Relaxed surfaces of SrBaO2 (R-3m)

Miller indices refer to the conventional cell with roughly a = 3.8 Å, c = 18.5 Å. A slab's termination, or an adsorbate's site, needn't be the most stable one. Unless it was free, the lattice is the bulk crystal's, which may come from another functional.

A (10-14) slab (6 Ba, 12 O and 6 Sr atoms), relaxed in r2SCAN:
24
Lattice="3.7764 0 0 0 7.5862 0 0 0 29.2923" pbc="T T F"
Ba 1.888 1.872 7.879
O 0 3.885 8.064
Sr 1.888 5.722 8.086
O 0 7.523 8.11
Sr 0 0.021 10.62
O 1.888 1.815 10.57
Ba 0 3.763 10.634
O 1.888 5.787 10.565
O 0 0.077 13.264
Sr 1.888 1.882 13.328
Ba 1.888 5.679 13.289
O 0 3.694 13.405
O 1.888 1.946 15.888
Sr 0 3.758 15.964
O 1.888 5.562 16.028
Ba 0 7.547 16.003
Ba 1.888 1.877 18.659
O 0 3.825 18.722
Sr 1.888 5.619 18.672
O 0 7.439 18.728
O 1.888 1.755 21.228
O 1.888 5.703 21.182
Sr 0 7.504 21.206
Ba 0 3.768 21.413

A (10-17) slab (14 Ba, 28 O and 14 Sr atoms), relaxed in r2SCAN:
56
Lattice="7.5528 0 0 -1.8882 9.8371 0 0 0 30.2467" pbc="T T F"
Ba -0.001 5.275 7.894
O 1.685 3.769 8.658
O 5.873 3.768 8.664
Sr 3.781 2.39 8.986
Sr 0.007 2.054 9.17
O 5.633 0.409 9.549
O 1.922 0.399 9.586
Ba 1.915 8.425 9.902
Ba 5.621 8.339 9.959
O -0.01 6.427 10.197
O 3.795 6.594 10.705
Sr 1.943 4.815 10.935
Sr 5.63 4.783 10.948
O 3.781 3.044 11.378
O -0.009 2.944 11.523
Ba 1.92 1.108 12.055
Ba 5.635 1.1 12.056
O 1.863 9 12.548
O 5.686 9.025 12.511
Sr 0.005 7.306 13.075
Sr 3.766 7.293 13.061
O 1.86 5.526 13.478
O 5.691 5.525 13.529
Ba 0.006 3.662 14.062
Ba 3.774 3.664 14.075
O 5.64 1.726 14.701
O 1.91 1.75 14.776
Sr -0.002 0.007 15.104
Sr 1.89 9.83 15.142
O -0.022 8.087 15.471
O 3.801 8.111 15.546
Ba 1.882 6.175 16.185
Ba 5.667 6.173 16.172
O 3.75 4.312 16.717
O 0.028 4.311 16.768
Sr 1.883 2.531 17.172
Sr 5.675 2.544 17.185
O 0.025 0.837 17.699
O 3.755 0.812 17.735
Ba -0.032 8.729 18.191
Ba 3.806 8.737 18.191
O 1.898 6.893 18.723
O 5.66 6.793 18.869
Sr -0.054 5.022 19.311
Sr 3.811 5.054 19.298
O 5.646 3.243 19.541
O 1.898 3.411 20.05
Ba -0.027 1.412 20.344
Ba 3.82 1.498 20.287
O -0.034 9.438 20.661
O 3.808 9.428 20.697
Sr 1.882 7.784 21.076
Sr 5.66 7.447 21.261
O 0.204 6.068 21.589
O 3.568 6.069 21.582
Ba 1.889 4.562 22.353
